Relaxed structures: Pnma Ca3AsN(110) on R-3m GaGeTe(0001)

1 cell of Ca3AsN(110) on 6 of GaGeTe(0001), with [001] along [10-10]; the film is strained by +4.8% and +4.7% in the plane and −2.2% along its normal. The learned potential PET-MAD placed the film on the substrate, for up to three pairs of terminations. DFT then relaxed up to 6 Å on each side of the interface, with the rest of the substrate held and the rest of the film rigid, and the same atoms of each slab alone.

The interface (18 As, 54 Ca, 24 Ga, 24 Ge, 18 N and 24 Te atoms), relaxed in r2SCAN+rVV10:
162
Lattice="0 7.0215 0 -12.1616 0 0 0 0 60.48" pbc="T T F"
Te -12.154 0.002 7.208
Te -8.1 0.002 7.208
Te -4.046 0.002 7.208
Te -10.127 3.513 7.208
Te -6.073 3.513 7.208
Te -2.019 3.513 7.208
Ga -10.128 1.173 8.465
Ga -6.074 1.173 8.465
Ga -2.021 1.173 8.465
Ga -12.155 4.684 8.465
Ga -8.101 4.684 8.465
Ga -4.047 4.684 8.465
Ge -10.134 1.17 10.888
Ge -6.08 1.17 10.888
Ge -2.026 1.17 10.888
Ge -8.107 4.681 10.888
Ge -4.053 4.681 10.888
Ge 0.001 4.681 10.888
Ge -8.108 2.341 11.7
Ge -4.054 2.341 11.7
Ge 0 2.341 11.7
Ge -10.135 5.851 11.7
Ge -6.081 5.851 11.7
Ge -2.027 5.851 11.7
Ga -8.108 2.341 14.124
Ga -4.054 2.341 14.124
Ga 0 2.341 14.124
Ga -10.135 5.851 14.124
Ga -6.081 5.851 14.124
Ga -2.027 5.851 14.124
Te -8.108 0 15.384
Te -4.054 0 15.384
Te 0 0 15.384
Te -10.135 3.511 15.384
Te -6.081 3.511 15.384
Te -2.027 3.511 15.384
Te -8.108 2.341 18.95
Te -4.054 2.341 18.95
Te 0 2.341 18.95
Te -10.135 5.851 18.95
Te -6.081 5.851 18.95
Te -2.027 5.851 18.95
Ga -8.108 0 20.21
Ga -4.054 0 20.21
Ga 0 0 20.21
Ga -10.135 3.511 20.21
Ga -6.081 3.511 20.21
Ga -2.027 3.511 20.21
Ge -8.108 0 22.634
Ge -4.054 0 22.634
Ge 0 0 22.634
Ge -10.135 3.511 22.634
Ge -6.081 3.511 22.634
Ge -2.027 3.511 22.634
Ge -10.141 1.161 23.421
Ge -6.079 1.181 23.436
Ge -2.021 1.16 23.427
Ge -8.104 4.669 23.44
Ge -4.058 4.67 23.444
Ge -0.001 4.672 23.433
Ga -10.099 1.263 25.843
Ga -6.065 1.204 25.873
Ga -2.083 1.265 25.853
Ga -8.121 4.633 25.88
Ga -4.037 4.615 25.887
Ga -0.011 4.612 25.866
Te -10.164 5.882 27.059
Te -6.084 5.859 27.114
Te -2.006 5.878 27.076
Te -8.107 2.326 27.242
Te -0.002 2.308 27.173
Te -4.057 2.336 27.281
Ca -8.81 4.708 29.819
Ca -6.122 0.506 29.897
Ca -3.518 5.003 29.883
As -6.063 3.527 29.977
N -4.224 6.881 30.973
N -9.967 3.473 31.14
Ca -11.032 1.541 31.579
Ca -4.53 2.068 32.143
As -8.206 6.871 32.175
Ca -8.056 2.952 32.306
As -2.018 3.764 32.307
Ca -2.179 6.784 32.344
Ca -11.12 4.92 32.434
Ca -5.473 5.453 32.395
N -12.124 0.068 33.333
N -6.021 3.421 33.622
Ca -0.887 2.031 34.527
Ca -10.026 0.288 34.717
Ca -6.606 1.455 34.851
Ca -3.977 3.81 34.906
As -3.941 6.979 34.869
As -10.148 3.517 35.012
Ca -7.394 4.934 34.977
Ca -0.908 5.459 35.104
N -1.949 3.501 36.185
N -8.034 7.014 36.186
Ca -2.995 1.544 37.27
Ca -8.738 1.977 37.459
Ca -12.06 3.213 37.5
As -5.947 3.517 37.464
Ca -6.016 6.721 37.544
As -12.131 0.014 37.579
Ca -9.345 5.49 37.589
Ca -2.926 5.057 37.776
N -10.049 3.502 38.861
N -3.971 7.012 38.861
Ca -5.01 1.95 39.946
Ca -10.754 1.517 40.137
As -7.974 6.987 40.141
Ca -1.917 0.278 40.174
Ca -8.033 3.785 40.219
As -1.988 3.486 40.255
Ca -11.358 5.03 40.261
Ca -4.942 5.459 40.454
N -5.984 3.501 41.535
N -12.068 7.014 41.536
Ca -7.029 1.544 42.62
Ca -0.61 1.977 42.809
As -9.982 3.517 42.814
As -4.004 0.014 42.929
Ca -3.933 3.213 42.85
Ca -1.218 5.49 42.939
Ca -10.05 6.721 42.894
Ca -6.96 5.057 43.127
N -1.922 3.502 44.211
N -8.005 7.012 44.211
Ca -9.044 1.95 45.296
Ca -5.951 0.278 45.524
Ca -2.627 1.517 45.487
As -12.008 6.987 45.491
As -6.022 3.486 45.606
Ca -12.068 3.785 45.569
Ca -3.231 5.03 45.612
Ca -8.977 5.459 45.804
N -10.018 3.501 46.885
N -3.94 7.014 46.886
Ca -11.063 1.544 47.97
As -8.03 0.009 48.205
Ca -4.645 1.977 48.16
Ca -7.993 3.168 48.173
As -1.854 3.517 48.164
Ca -5.357 5.476 48.208
Ca -1.945 6.687 48.333
Ca -11.071 4.978 48.515
N -5.988 3.547 49.444
N -12.016 6.905 49.698
Ca -9.81 0.197 50.72
Ca -6.49 1.517 50.722
Ca -0.927 1.969 50.66
As -10.024 3.243 50.765
Ca -3.99 4.022 50.818
As -3.792 0.074 50.912
Ca -7.446 4.881 50.938
Ca -0.934 5.293 51.341
N -2.053 3.441 51.957
N -7.805 0.104 52.137
Ca -8.496 2.015 53.156
As -5.958 3.414 53.2
Ca -3.238 2.244 53.254
Ca -5.979 6.448 53.257

The strained slab of Pnma Ca3AsN(110) alone (18 As, 54 Ca and 18 N atoms), relaxed in r2SCAN+rVV10:
90
Lattice="0 7.0215 0 -12.1616 0 0 0 0 38.4" pbc="T T F"
Ca -6.029 0.54 7.483
As -6.036 3.593 7.504
Ca -8.745 4.779 7.488
Ca -3.51 4.978 7.581
N -4.189 6.896 8.597
N -9.932 3.563 8.776
Ca -11.059 1.696 9.383
Ca -4.533 2.124 9.78
As -8.196 6.928 9.794
Ca -7.994 2.973 9.896
As -1.971 3.773 9.948
Ca -5.499 5.483 10.024
Ca -2.173 6.813 10.014
Ca -11.048 5.029 10.093
N -12.121 0.101 11.012
N -6.009 3.456 11.266
Ca -0.91 2.047 12.215
Ca -10.025 0.334 12.407
Ca -6.601 1.493 12.505
As -3.934 7.015 12.508
As -10.151 3.515 12.631
Ca -3.987 3.845 12.564
Ca -7.392 4.947 12.628
Ca -0.903 5.484 12.756
N -8.029 0.017 13.837
N -1.945 3.526 13.837
Ca -2.99 1.569 14.921
Ca -8.733 2.002 15.111
As -5.943 3.542 15.115
As -12.126 0.039 15.231
Ca -12.055 3.237 15.152
Ca -9.34 5.515 15.241
Ca -6.011 6.746 15.196
Ca -2.921 5.082 15.428
N -3.966 0.015 16.513
N -10.044 3.526 16.512
Ca -5.005 1.974 17.597
Ca -1.912 0.303 17.826
Ca -10.749 1.541 17.789
As -7.969 7.012 17.792
As -1.983 3.511 17.907
Ca -8.028 3.81 17.871
Ca -11.353 5.054 17.913
Ca -4.938 5.484 18.106
N -12.063 0.017 19.187
N -5.979 3.526 19.187
Ca -7.024 1.569 20.272
Ca -0.606 2.002 20.461
Ca -3.928 3.237 20.502
As -9.977 3.542 20.465
Ca -10.045 6.746 20.546
As -3.999 0.039 20.581
Ca -1.213 5.515 20.591
Ca -6.955 5.082 20.778
N -8 0.015 21.863
N -1.917 3.526 21.862
Ca -9.039 1.974 22.948
Ca -2.622 1.541 23.139
As -12.003 7.012 23.142
Ca -5.946 0.303 23.176
Ca -12.063 3.81 23.221
As -6.017 3.511 23.257
Ca -3.226 5.054 23.263
Ca -8.972 5.484 23.456
N -3.936 0.017 24.538
N -10.013 3.526 24.537
Ca -11.059 1.569 25.622
Ca -4.64 2.002 25.811
Ca -7.988 3.192 25.825
As -1.85 3.542 25.815
As -8.025 0.033 25.857
Ca -5.352 5.5 25.86
Ca -1.94 6.712 25.984
Ca -11.066 5.003 26.167
N -5.984 3.571 27.095
N -12.011 6.93 27.35
Ca -0.922 1.994 28.312
Ca -9.806 0.222 28.371
Ca -6.485 1.541 28.374
As -10.02 3.268 28.416
Ca -3.985 4.047 28.47
As -3.788 0.099 28.564
Ca -7.442 4.905 28.589
Ca -0.93 5.317 28.993
N -2.048 3.465 29.609
N -7.8 0.129 29.788
Ca -8.492 2.04 30.807
Ca -3.233 2.269 30.906
As -5.953 3.438 30.852
Ca -5.974 6.472 30.909

The interface (18 As, 54 Ca, 24 Ga, 24 Ge, 18 N and 24 Te atoms), relaxed in r2SCAN+rVV10:
162
Lattice="0 7.0215 0 -12.1616 0 0 0 0 60.48" pbc="T T F"
Te -12.154 0.002 7.22
Te -8.1 0.002 7.22
Te -4.046 0.002 7.22
Te -10.127 3.513 7.22
Te -6.073 3.513 7.22
Te -2.019 3.513 7.22
Ga -10.128 1.173 8.476
Ga -6.074 1.173 8.476
Ga -2.021 1.173 8.476
Ga -12.155 4.684 8.476
Ga -8.101 4.684 8.476
Ga -4.047 4.684 8.476
Ge -10.134 1.17 10.899
Ge -6.08 1.17 10.899
Ge -2.026 1.17 10.899
Ge -8.107 4.681 10.899
Ge -4.053 4.681 10.899
Ge 0.001 4.681 10.899
Ge -8.108 2.341 11.712
Ge -4.054 2.341 11.712
Ge 0 2.341 11.712
Ge -10.135 5.851 11.712
Ge -6.081 5.851 11.712
Ge -2.027 5.851 11.712
Ga -8.108 2.341 14.136
Ga -4.054 2.341 14.136
Ga 0 2.341 14.136
Ga -10.135 5.851 14.136
Ga -6.081 5.851 14.136
Ga -2.027 5.851 14.136
Te -8.108 0 15.396
Te -4.054 0 15.396
Te 0 0 15.396
Te -10.135 3.511 15.396
Te -6.081 3.511 15.396
Te -2.027 3.511 15.396
Te -8.108 2.341 18.962
Te -4.054 2.341 18.962
Te 0 2.341 18.962
Te -10.135 5.851 18.962
Te -6.081 5.851 18.962
Te -2.027 5.851 18.962
Ga -8.108 0 20.222
Ga -4.054 0 20.222
Ga 0 0 20.222
Ga -10.135 3.511 20.222
Ga -6.081 3.511 20.222
Ga -2.027 3.511 20.222
Ge -8.108 0 22.646
Ge -4.054 0 22.646
Ge 0 0 22.646
Ge -10.135 3.511 22.646
Ge -6.081 3.511 22.646
Ge -2.027 3.511 22.646
Ge -8.111 4.691 23.417
Ge -4.041 4.66 23.416
Ge -10.123 1.161 23.47
Ge -6.089 1.171 23.462
Ge -2.026 1.159 23.453
Ge -0.004 4.674 23.453
Ga -8.229 4.414 25.821
Ga -4.04 4.588 25.829
Ga -10.072 1.109 25.928
Ga -6.067 1.141 25.91
Ga -2.089 1.119 25.892
Ga -12.112 4.708 25.894
Te -6.111 5.725 26.972
Te -0.019 2.32 27.099
Te -4.049 2.294 27.223
Te -10.114 5.788 27.25
Te -2.061 5.792 27.17
Te -8.055 2.193 27.383
Ca -10.328 1.626 29.739
Ca -7.534 4.469 29.791
Ca -4.681 6.288 29.822
As -7.537 0.436 29.86
N -5.514 4.404 30.825
N -11.438 0.383 31.082
Ca -0.159 5.381 31.526
Ca -6.636 2.217 32.067
Ca -3.591 3.634 32.066
As -9.506 3.847 32.129
Ca -9.486 6.994 32.238
As -3.612 0.621 32.279
Ca -0.501 1.743 32.376
Ca -6.161 5.808 32.512
N -1.416 3.971 33.211
N -7.492 0.448 33.56
Ca -2.422 5.946 34.437
Ca -11.511 4.231 34.654
Ca -8.8 2.06 34.778
As -5.433 3.911 34.796
As -11.58 0.439 34.93
Ca -5.473 0.836 34.88
Ca -8.204 5.578 34.909
Ca -2.403 2.419 35.038
N -3.444 0.461 36.119
N -9.528 3.974 36.119
Ca -4.49 5.526 37.204
Ca -1.393 0.173 37.434
As -7.442 0.477 37.397
Ca -10.233 5.959 37.393
Ca -10.84 2.451 37.523
Ca -7.511 3.682 37.478
As -1.464 3.996 37.513
Ca -4.42 2.017 37.71
N -11.544 0.462 38.794
N -5.465 3.972 38.795
Ca -6.504 5.931 39.88
As -9.469 3.947 40.074
Ca -3.412 4.26 40.108
Ca -0.087 5.498 40.071
As -3.483 0.447 40.189
Ca -9.528 0.745 40.153
Ca -0.692 1.99 40.195
Ca -6.437 2.419 40.388
N -7.478 0.461 41.469
N -1.401 3.974 41.47
Ca -8.524 5.526 42.554
As -11.476 0.477 42.747
Ca -2.105 5.959 42.743
Ca -5.427 0.173 42.784
Ca -11.545 3.682 42.828
Ca -2.713 2.451 42.873
As -5.499 3.996 42.863
Ca -8.455 2.017 43.06
N -3.416 0.462 44.145
N -9.5 3.972 44.145
Ca -10.539 5.931 45.23
As -1.341 3.947 45.424
Ca -4.121 5.498 45.421
As -7.517 0.447 45.539
Ca -1.401 0.745 45.503
Ca -4.726 1.99 45.546
Ca -7.446 4.26 45.458
Ca -10.471 2.419 45.738
N -11.513 0.461 46.819
N -5.435 3.974 46.82
Ca -0.397 5.526 47.904
Ca -9.469 0.062 48.045
As -3.349 0.477 48.098
Ca -6.764 2.42 48.068
As -9.567 4.035 48.124
Ca -6.139 5.959 48.093
Ca -3.443 3.669 48.269
Ca -0.349 2.005 48.464
N -7.476 0.484 49.317
N -1.376 3.913 49.679
Ca -8.838 2.117 50.382
Ca -2.479 5.986 50.582
As -11.451 0.314 50.67
Ca -5.534 0.972 50.753
As -5.436 4.108 50.769
Ca -11.375 4.305 50.887
Ca -8.276 5.766 50.881
Ca -2.481 2.28 51.249
N -3.573 0.429 51.895
N -9.468 3.496 52.108
Ca -10.192 1.561 53.075
Ca -7.453 3.456 53.085
As -7.466 0.469 53.157
Ca -4.778 6.312 53.232

The strained slab of Pnma Ca3AsN(110) alone (18 As, 54 Ca and 18 N atoms), relaxed in r2SCAN+rVV10:
90
Lattice="0 7.0215 0 -12.1616 0 0 0 0 38.4" pbc="T T F"
Ca -10.158 1.617 7.45
As -7.471 0.425 7.454
Ca -7.467 4.46 7.535
Ca -4.741 6.392 7.601
N -5.456 4.437 8.536
N -11.352 0.435 8.773
Ca -0.148 5.495 9.4
Ca -6.607 2.135 9.738
Ca -3.557 3.654 9.805
As -9.499 3.818 9.835
Ca -9.378 6.96 9.902
As -3.549 0.629 10.006
Ca -0.34 1.841 10.107
Ca -6.13 5.786 10.265
N -1.379 3.994 10.967
N -7.452 0.442 11.301
Ca -2.406 5.961 12.187
Ca -11.487 4.258 12.434
Ca -8.764 2.069 12.484
As -5.391 3.915 12.531
As -11.547 0.41 12.631
Ca -5.448 0.856 12.612
Ca -8.169 5.611 12.662
Ca -2.365 2.427 12.766
N -3.407 0.469 13.847
N -9.491 3.982 13.847
Ca -4.452 5.534 14.932
As -7.405 0.485 15.125
Ca -10.195 5.967 15.121
Ca -1.356 0.181 15.162
Ca -7.473 3.689 15.206
As -1.427 4.003 15.241
Ca -10.802 2.458 15.251
Ca -4.383 2.025 15.438
N -11.506 0.47 16.522
N -5.428 3.98 16.523
Ca -6.467 5.939 17.608
As -9.431 3.955 17.802
Ca -3.374 4.268 17.836
Ca -0.049 5.506 17.799
As -3.445 0.454 17.917
Ca -9.491 0.753 17.881
Ca -0.654 1.997 17.923
Ca -6.4 2.427 18.116
N -7.441 0.469 19.197
N -1.363 3.982 19.198
Ca -8.486 5.534 20.282
Ca -5.39 0.181 20.512
As -11.439 0.485 20.476
Ca -2.068 5.967 20.471
Ca -2.675 2.458 20.601
Ca -11.507 3.689 20.556
As -5.461 4.003 20.591
Ca -8.417 2.025 20.788
N -3.379 0.47 21.872
N -9.462 3.98 21.873
Ca -10.501 5.939 22.958
Ca -4.084 5.506 23.149
Ca -1.363 0.753 23.231
As -1.304 3.955 23.152
Ca -7.409 4.268 23.186
As -7.479 0.454 23.267
Ca -4.688 1.997 23.273
Ca -10.434 2.427 23.466
N -11.475 0.469 24.547
N -5.398 3.982 24.548
Ca -0.359 5.534 25.632
Ca -9.432 0.07 25.773
As -3.312 0.485 25.826
Ca -6.727 2.428 25.796
Ca -6.102 5.967 25.821
As -9.53 4.042 25.852
Ca -3.406 3.677 25.997
Ca -0.312 2.013 26.192
N -7.438 0.492 27.045
N -1.339 3.921 27.407
Ca -8.8 2.125 28.11
Ca -2.441 5.993 28.31
As -11.414 0.322 28.398
Ca -5.497 0.979 28.481
As -5.399 4.115 28.497
Ca -11.337 4.313 28.615
Ca -8.238 5.773 28.609
Ca -2.444 2.287 28.977
N -3.535 0.436 29.623
N -9.431 3.503 29.836
Ca -10.155 1.569 30.803
Ca -7.416 3.463 30.813
As -7.429 0.477 30.885
Ca -4.74 6.32 30.96
